Relaxed structures: Fm-3m ZrN(100) on F-43m ZnS(100)

5 cells of ZrN(100) on 4 of ZnS(100), with [031] along [01-1]; the film is strained by +4.9% and +4.9% in the plane and −1.7% along its normal. The learned potential PET-MAD placed the film on the substrate, for up to three pairs of terminations. DFT then relaxed up to 6 Å on each side of the interface, with the rest of the substrate held and the rest of the film rigid, and the same atoms of each slab alone.

The interface (30 N, 28 S, 28 Zn and 30 Zr atoms), relaxed in r2SCAN+rVV10:
116
Lattice="0 7.595 0 -7.595 0 0 0 0 44.8" pbc="T T F"
Zn -5.702 1.901 7.085
Zn -1.904 5.698 7.085
S -3.593 1.901 7.281
S -0.215 1.901 7.285
S -7.39 5.699 7.281
S -4.012 5.699 7.285
Zn -3.8 0.003 8.672
Zn -0.002 0.001 8.672
Zn -3.799 3.799 8.672
Zn -0.002 3.801 8.672
S -5.698 0.018 10.024
S -5.699 3.783 10.022
S -1.901 3.815 10.024
S -1.901 7.58 10.022
Zn -5.696 1.901 11.383
Zn -1.898 1.899 11.362
Zn -5.696 5.696 11.362
Zn -1.898 5.698 11.383
S -3.798 1.899 12.706
S 0 1.899 12.706
S -3.798 5.696 12.706
S 0 5.696 12.706
Zn -3.798 0 14.048
Zn 0 0 14.048
Zn -3.798 3.798 14.048
Zn 0 3.798 14.048
S -5.696 0 15.391
S -1.899 0 15.391
S -5.696 3.798 15.391
S -1.899 3.798 15.391
Zn -5.696 1.899 16.733
Zn -1.899 1.899 16.733
Zn -5.696 5.696 16.733
Zn -1.899 5.696 16.733
S -3.798 1.899 18.076
S 0 1.899 18.076
S -3.798 5.696 18.076
S 0 5.696 18.076
Zn -7.553 3.815 19.413
Zn -3.794 3.808 19.402
Zn -7.591 7.586 19.422
Zn -3.784 7.569 19.44
S -1.883 3.943 20.701
S -5.7 7.492 20.748
S -5.665 3.857 20.8
S -1.875 7.509 20.846
Zn -2.036 1.946 21.759
Zn -5.808 1.902 21.89
Zn -5.895 5.676 22.39
Zn -2.044 5.644 22.465
S -3.068 2.589 23.64
S -4.011 6.123 23.646
S -0.168 5.027 23.655
S -6.691 1.188 23.788
Zn -4.109 0.706 24.404
Zn -0.712 2.752 24.356
N -3.846 0.839 26.38
N -0.807 2.402 26.358
N -5.346 3.911 26.393
N -2.302 5.435 26.435
Zr -4.615 6.086 26.448
Zr -6.145 1.643 26.46
Zr -3.095 3.271 26.452
Zr -7.587 4.783 26.451
N -6.909 6.946 26.463
Zr -1.545 7.591 26.519
N -1.564 0.107 28.612
Zr -3.875 0.89 28.646
N -6.131 1.633 28.627
N -3.079 3.151 28.597
N -0.04 4.685 28.622
N -4.593 6.184 28.612
Zr -0.794 2.417 28.653
Zr -5.362 3.896 28.673
Zr -2.337 5.407 28.685
Zr -6.841 6.95 28.69
Zr -1.56 0.115 30.902
N -3.839 0.875 30.902
Zr -6.117 1.634 30.902
N -0.801 2.394 30.902
Zr -3.079 3.153 30.902
N -5.358 3.913 30.902
Zr -0.041 4.672 30.902
N -2.32 5.432 30.902
Zr -4.598 6.191 30.902
N -6.877 6.951 30.902
N -1.56 0.115 33.154
Zr -3.839 0.875 33.154
N -6.117 1.634 33.154
Zr -0.801 2.394 33.154
N -3.079 3.153 33.154
Zr -5.358 3.913 33.154
N -0.041 4.672 33.154
Zr -2.32 5.432 33.154
N -4.598 6.191 33.154
Zr -6.877 6.951 33.154
Zr -1.561 0.114 35.398
N -3.839 0.874 35.436
Zr -6.118 1.633 35.398
N -0.801 2.393 35.436
Zr -3.08 3.152 35.398
N -5.358 3.912 35.436
Zr -0.042 4.671 35.398
N -2.32 5.431 35.436
Zr -4.599 6.19 35.398
N -6.877 6.95 35.436
Zr -3.839 0.874 37.545
Zr -0.801 2.393 37.545
Zr -5.358 3.912 37.545
Zr -2.32 5.431 37.545
Zr -6.877 6.949 37.545
N -1.559 0.115 37.702
N -6.116 1.634 37.702
N -3.078 3.153 37.702
N -0.04 4.672 37.702
N -4.597 6.191 37.702

The strained slab of Fm-3m ZrN(100) alone (30 N and 30 Zr atoms), relaxed in r2SCAN+rVV10:
60
Lattice="0 7.595 0 -7.595 0 0 0 0 25.6" pbc="T T F"
N -3.824 0.872 7.15
N -0.786 2.391 7.15
N -5.343 3.91 7.15
N -2.305 5.429 7.15
N -6.862 6.948 7.15
Zr -1.546 0.112 7.286
Zr -6.103 1.631 7.286
Zr -3.065 3.15 7.286
Zr -0.027 4.669 7.286
Zr -4.584 6.188 7.286
N -1.546 0.113 9.385
Zr -3.825 0.872 9.45
N -6.103 1.632 9.385
Zr -0.787 2.391 9.45
N -3.065 3.151 9.385
Zr -5.344 3.91 9.45
N -0.027 4.67 9.385
Zr -2.306 5.429 9.45
N -4.584 6.189 9.385
Zr -6.863 6.948 9.45
Zr -1.546 0.113 11.674
N -3.825 0.873 11.674
Zr -6.103 1.632 11.674
N -0.787 2.392 11.674
Zr -3.065 3.151 11.674
N -5.344 3.911 11.674
Zr -0.027 4.67 11.674
N -2.306 5.43 11.674
Zr -4.584 6.189 11.674
N -6.863 6.949 11.674
N -1.546 0.113 13.925
Zr -3.825 0.873 13.925
N -6.103 1.632 13.925
Zr -0.787 2.392 13.925
N -3.065 3.151 13.925
Zr -5.344 3.911 13.925
N -0.027 4.67 13.925
Zr -2.306 5.43 13.925
N -4.584 6.189 13.925
Zr -6.863 6.949 13.925
Zr -1.547 0.111 16.169
N -3.825 0.871 16.208
Zr -6.104 1.63 16.169
N -0.787 2.39 16.208
Zr -3.066 3.149 16.169
N -5.344 3.909 16.208
Zr -0.028 4.668 16.169
N -2.306 5.428 16.208
Zr -4.585 6.187 16.169
N -6.863 6.947 16.208
Zr -3.825 0.871 18.317
Zr -0.787 2.39 18.317
Zr -5.344 3.909 18.317
Zr -2.306 5.428 18.317
Zr -6.863 6.947 18.317
N -1.545 0.112 18.474
N -6.102 1.631 18.474
N -3.064 3.15 18.474
N -0.026 4.669 18.474
N -4.583 6.188 18.474

The interface (30 N, 28 S, 28 Zn and 30 Zr atoms), relaxed in r2SCAN+rVV10:
116
Lattice="0 7.595 0 -7.595 0 0 0 0 46.08" pbc="T T F"
S -0.004 1.899 6.918
S -3.802 5.696 6.918
Zn -0.004 0.452 8.527
Zn -0.002 3.349 8.525
Zn -3.801 4.25 8.527
Zn -3.8 7.146 8.525
S -5.699 0.003 9.789
S -1.905 0.003 9.79
S -5.702 3.801 9.79
S -1.901 3.8 9.789
Zn -5.673 1.902 11.143
Zn -1.927 1.902 11.145
Zn -5.725 5.699 11.145
Zn -1.876 5.699 11.143
S -3.8 1.899 12.499
S -0.003 1.899 12.47
S -3.8 5.696 12.47
S -0.003 5.697 12.499
Zn -3.798 0 13.826
Zn 0 0 13.826
Zn -3.798 3.798 13.826
Zn 0 3.798 13.826
S -5.696 0 15.168
S -1.899 0 15.168
S -5.696 3.798 15.168
S -1.899 3.798 15.168
Zn -5.696 1.899 16.511
Zn -1.899 1.899 16.511
Zn -5.696 5.696 16.511
Zn -1.899 5.696 16.511
S -3.798 1.899 17.853
S 0 1.899 17.853
S -3.798 5.696 17.853
S 0 5.696 17.853
Zn -3.798 0 19.196
Zn 0 0 19.196
Zn -3.798 3.798 19.196
Zn 0 3.798 19.196
S -5.697 7.594 20.511
S -1.899 7.594 20.508
S -5.697 3.797 20.572
S -1.899 3.797 20.55
Zn -5.673 1.863 21.889
Zn -1.897 1.867 21.866
Zn -5.724 5.73 21.89
Zn -1.905 5.726 21.866
S -7.582 1.676 23.208
S -3.815 5.917 23.208
S -3.783 1.862 23.254
S -0.019 5.73 23.255
Zn -0.363 3.673 24.075
Zn -3.441 3.919 24.074
Zn -3.271 0.081 24.932
Zn -0.524 7.508 24.936
S -1.903 3.793 25.704
S -5.701 7.591 25.763
N -5.707 3.791 27.811
Zr -6.459 1.556 27.865
Zr -3.385 2.997 27.921
Zr -0.431 4.584 27.921
Zr -4.954 6.024 27.865
Zr -1.909 7.588 27.918
N -3.999 0.888 27.997
N -1.049 2.139 27.992
N -2.769 5.44 27.992
N -7.412 6.691 27.997
N -6.458 1.508 30.04
N -4.955 6.072 30.04
Zr -4.196 0.77 30.145
N -3.417 3.033 30.07
Zr -5.707 3.79 30.129
N -0.402 4.546 30.07
Zr -7.218 6.81 30.146
N -1.909 7.587 30.097
Zr -1.105 2.251 30.157
Zr -2.713 5.329 30.157
N -4.188 0.752 32.39
Zr -6.466 1.511 32.39
N -1.15 2.271 32.39
Zr -3.428 3.03 32.39
N -5.707 3.79 32.39
Zr -0.39 4.549 32.39
N -2.669 5.309 32.39
Zr -4.947 6.068 32.39
N -7.226 6.828 32.39
Zr -1.909 7.587 32.39
Zr -4.188 0.752 34.642
N -6.466 1.511 34.642
Zr -1.15 2.271 34.642
N -3.428 3.03 34.642
Zr -5.707 3.79 34.642
N -0.39 4.549 34.642
Zr -2.669 5.309 34.642
N -4.947 6.068 34.642
Zr -7.226 6.828 34.642
N -1.909 7.587 34.642
N -4.188 0.75 36.924
Zr -6.467 1.51 36.886
N -1.15 2.269 36.924
Zr -3.429 3.029 36.886
N -5.707 3.788 36.924
Zr -0.391 4.548 36.886
N -2.669 5.308 36.924
Zr -4.948 6.066 36.886
N -7.226 6.827 36.924
Zr -1.91 7.586 36.886
Zr -4.188 0.75 39.033
Zr -1.15 2.269 39.033
Zr -5.707 3.788 39.033
Zr -2.669 5.307 39.033
Zr -7.226 6.826 39.033
N -6.465 1.511 39.191
N -3.427 3.03 39.191
N -0.389 4.549 39.191
N -4.946 6.068 39.191
N -1.908 7.587 39.191
